Relaxed structures from a DFT study of CF3COOH adsorbed on Ru(0001), with a quarter layer of O in hcp hollows (2×2)

They can include metastable forms and reference structures, such as a clean host or a free molecule. Learned potentials proposed many of the starting structures, and made any amorphous part.

A slab (C2F3HO6Ru64), relaxed in r2SCAN+rVV10 with the first 32 atoms held:
76
Lattice="10.788 0 0 -5.394 9.3427 0 0 0 28" pbc="T T F"
Ru 0 1.557 5
Ru 2.697 1.557 5
Ru 5.394 1.557 5
Ru 8.091 1.557 5
Ru -1.349 3.893 5
Ru 1.349 3.893 5
Ru 4.045 3.893 5
Ru 6.743 3.893 5
Ru -2.697 6.229 5
Ru 0 6.229 5
Ru 2.697 6.229 5
Ru 5.394 6.229 5
Ru -4.045 8.564 5
Ru -1.349 8.564 5
Ru 1.349 8.564 5
Ru 4.045 8.564 5
Ru 1.349 0.779 7.126
Ru 4.045 0.779 7.126
Ru 6.743 0.779 7.126
Ru 9.44 0.779 7.126
Ru 0 3.114 7.126
Ru 2.697 3.114 7.126
Ru 5.394 3.114 7.126
Ru 8.091 3.114 7.126
Ru -1.349 5.45 7.126
Ru 1.349 5.45 7.126
Ru 4.045 5.45 7.126
Ru 6.743 5.45 7.126
Ru -2.697 7.786 7.126
Ru 0 7.786 7.126
Ru 2.697 7.786 7.126
Ru 5.394 7.786 7.126
Ru 0.006 1.553 9.216
Ru 5.402 1.552 9.216
Ru -2.69 6.224 9.212
Ru 2.703 6.226 9.215
Ru 2.701 1.531 9.27
Ru 8.095 1.527 9.271
Ru -1.321 3.904 9.274
Ru 1.33 3.903 9.273
Ru 4.07 3.903 9.27
Ru 6.72 3.909 9.264
Ru 0.004 6.199 9.273
Ru 5.399 6.2 9.275
Ru -4.019 8.574 9.275
Ru -1.374 8.576 9.264
Ru 1.377 8.576 9.271
Ru 4.02 8.579 9.272
Ru 3.974 0.721 11.342
Ru 2.707 3.108 11.31
Ru 8.086 3.111 11.266
Ru 5.408 3.205 11.342
Ru 0.001 7.792 11.265
Ru 5.392 7.786 11.27
Ru 1.431 0.718 11.357
Ru 6.824 0.732 11.372
Ru 9.359 0.735 11.366
Ru -0.011 3.202 11.354
Ru -1.263 5.401 11.363
Ru 1.267 5.415 11.354
Ru 4.139 5.409 11.357
Ru 6.668 5.405 11.362
Ru -2.695 7.872 11.362
Ru 2.694 7.877 11.366
O 0.012 1.55 12.483
O -2.693 6.226 12.489
O 2.709 6.221 12.482
O 5.374 1.569 12.554
O 2.56 3.19 13.451
H 4.69 1.961 13.829
C 3.104 2.872 14.502
O 4.205 2.236 14.694
F 1.253 3.856 15.6
C 2.421 3.27 15.829
F 3.207 4.12 16.5
F 2.222 2.188 16.587

A slab (C2F3HO6Ru64), relaxed in r2SCAN+rVV10 with the first 32 atoms held:
76
Lattice="10.788 0 0 -5.394 9.3427 0 0 0 28" pbc="T T F"
Ru 0 1.557 5
Ru 2.697 1.557 5
Ru 5.394 1.557 5
Ru 8.091 1.557 5
Ru -1.349 3.893 5
Ru 1.349 3.893 5
Ru 4.045 3.893 5
Ru 6.743 3.893 5
Ru -2.697 6.229 5
Ru 0 6.229 5
Ru 2.697 6.229 5
Ru 5.394 6.229 5
Ru -4.045 8.564 5
Ru -1.349 8.564 5
Ru 1.349 8.564 5
Ru 4.045 8.564 5
Ru 1.349 0.779 7.126
Ru 4.045 0.779 7.126
Ru 6.743 0.779 7.126
Ru 9.44 0.779 7.126
Ru 0 3.114 7.126
Ru 2.697 3.114 7.126
Ru 5.394 3.114 7.126
Ru 8.091 3.114 7.126
Ru -1.349 5.45 7.126
Ru 1.349 5.45 7.126
Ru 4.045 5.45 7.126
Ru 6.743 5.45 7.126
Ru -2.697 7.786 7.126
Ru 0 7.786 7.126
Ru 2.697 7.786 7.126
Ru 5.394 7.786 7.126
Ru 0.008 1.555 9.216
Ru 5.4 1.553 9.212
Ru -2.688 6.225 9.215
Ru 2.703 6.224 9.216
Ru 2.702 1.528 9.274
Ru 8.096 1.529 9.275
Ru -1.319 3.904 9.275
Ru 1.323 3.908 9.268
Ru 4.073 3.901 9.267
Ru 6.719 3.907 9.271
Ru 0.006 6.198 9.271
Ru 5.4 6.202 9.269
Ru -4.024 8.572 9.275
Ru -1.373 8.579 9.27
Ru 1.374 8.577 9.267
Ru 4.024 8.578 9.267
Ru 2.696 3.12 11.265
Ru 8.092 3.116 11.27
Ru 4.127 5.388 11.345
Ru 0.004 7.783 11.265
Ru 5.383 7.78 11.308
Ru 2.685 7.876 11.341
Ru 1.44 0.74 11.356
Ru 3.969 0.735 11.361
Ru 6.826 0.729 11.362
Ru 9.356 0.743 11.355
Ru 0.003 3.206 11.365
Ru 5.392 3.201 11.361
Ru -1.259 5.402 11.366
Ru 1.277 5.409 11.37
Ru 6.669 5.394 11.355
Ru -2.684 7.874 11.353
O 0.002 1.55 12.482
O 5.404 1.556 12.489
O -2.697 6.223 12.482
O 2.729 6.241 12.554
O 5.532 7.865 13.449
H 3.409 6.637 13.834
C 4.995 7.544 14.503
O 3.892 6.913 14.698
F -4.054 8.716 15.6
C 5.718 7.893 15.821
F 6.188 6.764 16.37
F 4.876 8.464 16.684

A slab (C2F3HO6Ru64), relaxed in r2SCAN+rVV10 with the first 32 atoms held:
76
Lattice="10.788 0 0 -5.394 9.3427 0 0 0 28" pbc="T T F"
Ru 0 1.557 5
Ru 2.697 1.557 5
Ru 5.394 1.557 5
Ru 8.091 1.557 5
Ru -1.349 3.893 5
Ru 1.349 3.893 5
Ru 4.045 3.893 5
Ru 6.743 3.893 5
Ru -2.697 6.229 5
Ru 0 6.229 5
Ru 2.697 6.229 5
Ru 5.394 6.229 5
Ru -4.045 8.564 5
Ru -1.349 8.564 5
Ru 1.349 8.564 5
Ru 4.045 8.564 5
Ru 1.349 0.779 7.126
Ru 4.045 0.779 7.126
Ru 6.743 0.779 7.126
Ru 9.44 0.779 7.126
Ru 0 3.114 7.126
Ru 2.697 3.114 7.126
Ru 5.394 3.114 7.126
Ru 8.091 3.114 7.126
Ru -1.349 5.45 7.126
Ru 1.349 5.45 7.126
Ru 4.045 5.45 7.126
Ru 6.743 5.45 7.126
Ru -2.697 7.786 7.126
Ru 0 7.786 7.126
Ru 2.697 7.786 7.126
Ru 5.394 7.786 7.126
Ru 0.006 1.553 9.216
Ru 5.403 1.553 9.215
Ru -2.691 6.225 9.212
Ru 2.705 6.226 9.216
Ru 2.703 1.531 9.27
Ru 8.097 1.527 9.271
Ru -1.323 3.905 9.267
Ru 1.327 3.907 9.267
Ru 4.067 3.9 9.275
Ru 6.718 3.908 9.27
Ru 0.005 6.2 9.274
Ru 5.399 6.199 9.274
Ru -4.018 8.572 9.267
Ru -1.372 8.579 9.271
Ru 1.378 8.575 9.274
Ru 4.02 8.58 9.268
Ru 1.43 0.717 11.344
Ru 2.686 3.108 11.309
Ru 8.095 3.111 11.265
Ru -0.012 3.205 11.342
Ru 0.001 7.787 11.269
Ru 5.393 7.792 11.265
Ru 3.972 0.723 11.355
Ru 6.831 0.73 11.366
Ru 9.368 0.737 11.371
Ru 5.407 3.203 11.353
Ru -1.265 5.4 11.362
Ru 1.265 5.415 11.355
Ru 4.137 5.411 11.356
Ru 6.666 5.406 11.361
Ru -2.699 7.872 11.361
Ru 2.7 7.877 11.365
O 5.394 1.551 12.482
O -2.687 6.227 12.489
O 2.7 6.221 12.482
O 0.032 1.569 12.554
O 2.837 3.192 13.451
H 0.718 1.951 13.831
C 2.304 2.858 14.503
O 1.205 2.218 14.696
F 4.031 4.038 15.61
C 3.025 3.2 15.825
F 3.51 2.073 16.362
F 2.178 3.754 16.695

A slab (C2F3HO6Ru64), relaxed in r2SCAN+rVV10 with the first 32 atoms held:
76
Lattice="10.788 0 0 -5.394 9.3427 0 0 0 28" pbc="T T F"
Ru 0 1.557 5
Ru 2.697 1.557 5
Ru 5.394 1.557 5
Ru 8.091 1.557 5
Ru -1.349 3.893 5
Ru 1.349 3.893 5
Ru 4.045 3.893 5
Ru 6.743 3.893 5
Ru -2.697 6.229 5
Ru 0 6.229 5
Ru 2.697 6.229 5
Ru 5.394 6.229 5
Ru -4.045 8.564 5
Ru -1.349 8.564 5
Ru 1.349 8.564 5
Ru 4.045 8.564 5
Ru 1.349 0.779 7.126
Ru 4.045 0.779 7.126
Ru 6.743 0.779 7.126
Ru 9.44 0.779 7.126
Ru 0 3.114 7.126
Ru 2.697 3.114 7.126
Ru 5.394 3.114 7.126
Ru 8.091 3.114 7.126
Ru -1.349 5.45 7.126
Ru 1.349 5.45 7.126
Ru 4.045 5.45 7.126
Ru 6.743 5.45 7.126
Ru -2.697 7.786 7.126
Ru 0 7.786 7.126
Ru 2.697 7.786 7.126
Ru 5.394 7.786 7.126
Ru 0.007 1.554 9.212
Ru 5.401 1.555 9.216
Ru -2.691 6.223 9.215
Ru 2.705 6.223 9.215
Ru 2.699 1.529 9.267
Ru 8.098 1.529 9.268
Ru -1.321 3.904 9.274
Ru 1.323 3.907 9.27
Ru 4.075 3.903 9.271
Ru 6.717 3.907 9.268
Ru 0.005 6.207 9.275
Ru 5.399 6.198 9.274
Ru -4.018 8.574 9.274
Ru -1.371 8.576 9.267
Ru 1.374 8.573 9.27
Ru 4.021 8.578 9.271
Ru 3.961 0.744 11.341
Ru 6.837 0.739 11.345
Ru 2.702 3.113 11.265
Ru 8.086 3.112 11.265
Ru 0 7.798 11.309
Ru 5.393 7.784 11.269
Ru 1.433 0.732 11.362
Ru 9.364 0.737 11.361
Ru 0 3.203 11.361
Ru 5.394 3.198 11.37
Ru -1.269 5.39 11.356
Ru 1.278 5.395 11.353
Ru 4.132 5.397 11.366
Ru 6.665 5.402 11.365
Ru -2.708 7.876 11.355
Ru 2.709 7.877 11.355
O 0.007 1.55 12.489
O -2.689 6.23 12.482
O 2.702 6.232 12.482
O 5.4 1.524 12.554
O -0.01 7.628 13.451
H 5.379 0.742 13.832
C -0.033 8.256 14.504
O 5.36 0.185 14.697
F -0.005 6.16 15.601
C -0.08 7.465 15.829
F -1.226 7.727 16.467
F 0.937 7.826 16.617

A slab (C2F3HO6Ru64), relaxed in r2SCAN+rVV10 with the first 32 atoms held:
76
Lattice="10.788 0 0 -5.394 9.3427 0 0 0 28" pbc="T T F"
Ru 0 1.557 5
Ru 2.697 1.557 5
Ru 5.394 1.557 5
Ru 8.091 1.557 5
Ru -1.349 3.893 5
Ru 1.349 3.893 5
Ru 4.045 3.893 5
Ru 6.743 3.893 5
Ru -2.697 6.229 5
Ru 0 6.229 5
Ru 2.697 6.229 5
Ru 5.394 6.229 5
Ru -4.045 8.564 5
Ru -1.349 8.564 5
Ru 1.349 8.564 5
Ru 4.045 8.564 5
Ru 1.349 0.779 7.126
Ru 4.045 0.779 7.126
Ru 6.743 0.779 7.126
Ru 9.44 0.779 7.126
Ru 0 3.114 7.126
Ru 2.697 3.114 7.126
Ru 5.394 3.114 7.126
Ru 8.091 3.114 7.126
Ru -1.349 5.45 7.126
Ru 1.349 5.45 7.126
Ru 4.045 5.45 7.126
Ru 6.743 5.45 7.126
Ru -2.697 7.786 7.126
Ru 0 7.786 7.126
Ru 2.697 7.786 7.126
Ru 5.394 7.786 7.126
Ru 0.006 1.553 9.215
Ru 5.402 1.553 9.218
Ru -2.691 6.224 9.213
Ru 2.704 6.226 9.217
Ru 2.705 1.53 9.271
Ru 8.099 1.527 9.274
Ru -1.324 3.906 9.267
Ru 1.326 3.909 9.269
Ru 4.068 3.902 9.278
Ru 6.716 3.907 9.268
Ru 0.006 6.2 9.273
Ru 5.398 6.198 9.272
Ru -4.017 8.57 9.266
Ru -1.374 8.578 9.266
Ru 1.379 8.577 9.276
Ru 4.02 8.582 9.271
Ru 1.431 0.716 11.342
Ru 2.688 3.109 11.298
Ru 8.091 3.114 11.266
Ru -0.011 3.206 11.342
Ru 0 7.788 11.268
Ru 5.393 7.788 11.265
Ru 3.973 0.722 11.351
Ru 6.832 0.732 11.37
Ru 9.376 0.744 11.376
Ru 5.4 3.202 11.356
Ru -1.265 5.401 11.361
Ru 1.268 5.415 11.358
Ru 4.132 5.408 11.359
Ru 6.665 5.406 11.36
Ru -2.699 7.872 11.359
Ru 2.7 7.88 11.367
O 0.056 1.581 12.534
O 5.388 1.552 12.493
O -2.69 6.225 12.488
O 2.701 6.224 12.485
H 1.45 2.334 13.605
O 2.267 2.858 13.794
F 4.641 3.901 14.375
C 3.087 2.079 14.543
O 2.924 0.92 14.763
C 4.222 2.912 15.175
F 5.251 2.141 15.484
F 3.745 3.467 16.3

A slab (C2F3HO6Ru64), relaxed in rev-vdW-DF2 with the first 32 atoms held:
76
Lattice="10.8452 0 0 -5.4226 9.3922 0 0 0 28.1484" pbc="T T F"
Ru 0 1.565 5.027
Ru 2.711 1.565 5.027
Ru 5.423 1.565 5.027
Ru 8.134 1.565 5.027
Ru -1.356 3.914 5.027
Ru 1.356 3.914 5.027
Ru 4.066 3.914 5.027
Ru 6.779 3.914 5.027
Ru -2.711 6.262 5.027
Ru 0 6.262 5.027
Ru 2.711 6.262 5.027
Ru 5.423 6.262 5.027
Ru -4.066 8.609 5.027
Ru -1.356 8.609 5.027
Ru 1.356 8.609 5.027
Ru 4.066 8.609 5.027
Ru 1.356 0.783 7.164
Ru 4.066 0.783 7.164
Ru 6.779 0.783 7.164
Ru 9.49 0.783 7.164
Ru 0 3.131 7.164
Ru 2.711 3.131 7.164
Ru 5.423 3.131 7.164
Ru 8.134 3.131 7.164
Ru -1.356 5.479 7.164
Ru 1.356 5.479 7.164
Ru 4.066 5.479 7.164
Ru 6.779 5.479 7.164
Ru -2.711 7.827 7.164
Ru 0 7.827 7.164
Ru 2.711 7.827 7.164
Ru 5.423 7.827 7.164
Ru 2.713 1.542 9.318
Ru 8.137 1.537 9.317
Ru 0.005 1.562 9.266
Ru 5.43 1.561 9.266
Ru -1.33 3.925 9.32
Ru 1.34 3.923 9.321
Ru 4.089 3.924 9.317
Ru 6.757 3.928 9.31
Ru 0.003 6.234 9.32
Ru 5.426 6.235 9.321
Ru -2.705 6.258 9.264
Ru 2.717 6.259 9.266
Ru -4.042 8.62 9.321
Ru -1.379 8.62 9.31
Ru 1.381 8.621 9.317
Ru 4.043 8.624 9.318
Ru 8.129 3.128 11.327
Ru 0 7.833 11.327
Ru 5.421 7.828 11.331
Ru 1.435 0.723 11.416
Ru 3.998 0.726 11.4
Ru 6.856 0.738 11.432
Ru 9.41 0.741 11.424
Ru 2.722 3.125 11.377
Ru -0.013 3.217 11.413
Ru 5.437 3.219 11.399
Ru -1.272 5.431 11.421
Ru 1.275 5.448 11.412
Ru 4.159 5.441 11.416
Ru 6.705 5.436 11.42
Ru -2.711 7.912 11.42
Ru 2.708 7.917 11.424
O 0.011 1.559 12.549
O 2.722 6.256 12.549
O 5.401 1.579 12.619
O -2.708 6.26 12.555
O 2.582 3.211 13.525
H 4.726 1.977 13.912
C 3.132 2.902 14.587
O 4.242 2.264 14.784
F 1.284 3.934 15.681
C 2.448 3.319 15.916
F 3.253 4.16 16.598
F 2.219 2.232 16.68

A slab (C2F3HO6Ru64), relaxed in vdW-DF2 with the first 32 atoms held:
76
Lattice="11.1785 0 0 -5.5893 9.6809 0 0 0 29.0136" pbc="T T F"
Ru 0 1.613 5.181
Ru 2.795 1.613 5.181
Ru 5.589 1.613 5.181
Ru 8.384 1.613 5.181
Ru -1.398 4.034 5.181
Ru 1.398 4.034 5.181
Ru 4.191 4.034 5.181
Ru 6.987 4.034 5.181
Ru -2.795 6.455 5.181
Ru 0 6.455 5.181
Ru 2.795 6.455 5.181
Ru 5.589 6.455 5.181
Ru -4.191 8.874 5.181
Ru -1.398 8.874 5.181
Ru 1.398 8.874 5.181
Ru 4.191 8.874 5.181
Ru 1.398 0.807 7.384
Ru 4.191 0.807 7.384
Ru 6.987 0.807 7.384
Ru 9.782 0.807 7.384
Ru 0 3.227 7.384
Ru 2.795 3.227 7.384
Ru 5.589 3.227 7.384
Ru 8.384 3.227 7.384
Ru -1.398 5.647 7.384
Ru 1.398 5.647 7.384
Ru 4.191 5.647 7.384
Ru 6.987 5.647 7.384
Ru -2.795 8.068 7.384
Ru 0 8.068 7.384
Ru 2.795 8.068 7.384
Ru 5.589 8.068 7.384
Ru 0.004 1.611 9.543
Ru 5.596 1.61 9.543
Ru -2.788 6.45 9.54
Ru 2.799 6.452 9.543
Ru 2.796 1.585 9.609
Ru 8.386 1.579 9.608
Ru -1.366 4.048 9.61
Ru 1.377 4.045 9.613
Ru 4.217 4.047 9.609
Ru 6.961 4.052 9.599
Ru 0.004 6.42 9.61
Ru 5.592 6.422 9.61
Ru -4.162 8.888 9.61
Ru -1.426 8.888 9.598
Ru 1.428 8.89 9.608
Ru 4.162 8.892 9.606
Ru 2.807 3.22 11.718
Ru 8.378 3.224 11.667
Ru 0 8.074 11.667
Ru 5.586 8.069 11.67
Ru 1.49 0.737 11.771
Ru 4.107 0.739 11.752
Ru 7.078 0.754 11.792
Ru 9.686 0.757 11.781
Ru -0.013 3.329 11.769
Ru 5.606 3.335 11.753
Ru -1.301 5.592 11.778
Ru 1.303 5.608 11.769
Ru 4.299 5.602 11.771
Ru 6.901 5.597 11.775
Ru -2.794 8.166 11.775
Ru 2.79 8.175 11.781
O 0.012 1.606 12.89
O 2.807 6.448 12.89
O -2.79 6.452 12.9
O 5.56 1.631 12.959
O 2.707 3.266 13.987
H 4.842 2.029 14.373
C 3.241 2.931 15.045
O 4.368 2.282 15.236
F 1.416 4.001 16.185
C 2.541 3.276 16.395
F 2.2 2.125 17.049
F 3.379 3.996 17.198
